Relaxed crystal structures

TaMn3Pt12 (P4/mmm), relaxed in r2SCAN:
{"group": "P4/mmm", "cell": {"a": 3.935, "c": 15.645}, "sites": [["Ta", "1a", 0, 0, 0], ["Mn", "1b", 0, 0, 0.5], ["Mn", "2g", 0, 0, 0.2548], ["Pt", "1c", 0.5, 0.5, 0], ["Pt", "1d", 0.5, 0.5, 0.5], ["Pt", "2h", 0.5, 0.5, 0.2503], ["Pt", "4i", 0, 0.5, 0.1241], ["Pt", "4i", 0, 0.5, 0.376]]}

TaMnPt6 (P4/mmm), relaxed in r2SCAN:
{"group": "P4/mmm", "cell": {"a": 3.956, "c": 7.838}, "sites": [["Ta", "1a", 0, 0, 0], ["Mn", "1b", 0, 0, 0.5], ["Pt", "1c", 0.5, 0.5, 0], ["Pt", "1d", 0.5, 0.5, 0.5], ["Pt", "4i", 0, 0.5, 0.2461]]}

Ta3MnPt12 (Im-3m), relaxed in r2SCAN:
{"group": "Im-3m", "cell": {"a": 7.915}, "sites": [["Mn", "2a", 0, 0, 0], ["Ta", "6b", 0, 0.5, 0.5], ["Pt", "24h", 0, 0.2523, 0.2523]]}

Ta8Mn (I4/mmm), relaxed in r2SCAN:
{"group": "I4/mmm", "cell": {"a": 9.731, "c": 3.324}, "sites": [["Ta", "8h", 0.3359, 0.3359, 0], ["Ta", "8i", 0.3311, 0, 0], ["Mn", "2a", 0, 0, 0]]}
